Relaxed structures: SrHgPBr

A uniaxial stress strained SrHgPBr along [010]. Positive strain is tensile. Indices refer to the conventional cell of the ordered crystal (Pmm2). The atoms and the rest of the lattice relaxed, so that the only stress is the imposed one.

SrHgPBr (Pmm2), -2% uniaxial strain along [010], relaxed in PBE+D3(BJ):
{"group": "Pmm2", "cell": {"a": 4.559, "b": 5.799, "c": 4.333}, "sites": [["Br", "1c", 0.5, 0, 0.2109], ["Hg", "1d", 0.5, 0.5, 0.7535], ["P", "1b", 0, 0.5, 0.5375], ["Sr", "1a", 0, 0, 0.7342]]}

SrHgPBr (Pmm2), -1% uniaxial strain along [010], relaxed in PBE+D3(BJ):
{"group": "Pmm2", "cell": {"a": 4.545, "b": 5.858, "c": 4.347}, "sites": [["Br", "1c", 0.5, 0, 0.2062], ["Hg", "1d", 0.5, 0.5, 0.7604], ["P", "1b", 0, 0.5, 0.5448], ["Sr", "1a", 0, 0, 0.7248]]}

SrHgPBr (Pmm2), +1% uniaxial strain along [010], relaxed in PBE+D3(BJ):
{"group": "Pmm2", "cell": {"a": 4.524, "b": 5.976, "c": 4.369}, "sites": [["Br", "1c", 0.5, 0, 0.1973], ["Hg", "1d", 0.5, 0.5, 0.773], ["P", "1b", 0, 0.5, 0.5582], ["Sr", "1a", 0, 0, 0.7077]]}

SrHgPBr (Pmm2), +2% uniaxial strain along [010], relaxed in PBE+D3(BJ):
{"group": "Pmm2", "cell": {"a": 4.516, "b": 6.036, "c": 4.378}, "sites": [["Br", "1c", 0.5, 0, 0.1931], ["Hg", "1d", 0.5, 0.5, 0.7786], ["P", "1b", 0, 0.5, 0.5644], ["Sr", "1a", 0, 0, 0.7001]]}

SrHgPBr (Pmm2), +2% uniaxial strain along [010], other dimensions held, relaxed in PBE+D3(BJ):
{"group": "Pmm2", "cell": {"a": 4.533, "b": 6.036, "c": 4.359}, "sites": [["Br", "1c", 0.5, 0, 0.1945], ["Hg", "1d", 0.5, 0.5, 0.7766], ["P", "1b", 0, 0.5, 0.5631], ["Sr", "1a", 0, 0, 0.7021]]}
